Relaxed crystal structures

LaAsS (Pnma), relaxed in HSE06:
{"group": "Pnma", "cell": {"a": 17.7, "b": 3.955, "c": 4.067}, "sites": [["La", "4c", 0.1463, 0.25, 0.7286], ["S", "4c", 0.3143, 0.25, 0.7313], ["As", "4c", 0.0026, 0.25, 0.1971]]}

LaPS (Pnma), relaxed in r2SCAN:
{"group": "Pnma", "cell": {"a": 17.559, "b": 3.849, "c": 4.075}, "sites": [["La", "4c", 0.1426, 0.25, 0.7133], ["S", "4c", 0.3143, 0.25, 0.7166], ["P", "4c", 0.0042, 0.25, 0.17]]}

LaAsS (Pnma), relaxed in r2SCAN:
{"group": "Pnma", "cell": {"a": 5.752, "b": 5.739, "c": 17.662}, "sites": [["La", "4c", 0.9894, 0.25, 0.1498], ["La", "4c", 0.49, 0.75, 0.144], ["S", "4c", 0.9926, 0.25, 0.317], ["S", "4c", 0.4911, 0.75, 0.3123], ["As", "8d", 0.213, 0.0331, 0.0021]]}

LaAsS (Pnma), relaxed in HSE06:
{"group": "Pnma", "cell": {"a": 5.718, "b": 5.708, "c": 17.603}, "sites": [["La", "4c", 0.9885, 0.25, 0.1494], ["La", "4c", 0.4895, 0.75, 0.1441], ["S", "4c", 0.9914, 0.25, 0.3167], ["S", "4c", 0.4905, 0.75, 0.3126], ["As", "8d", 0.2148, 0.0316, 0.002]]}
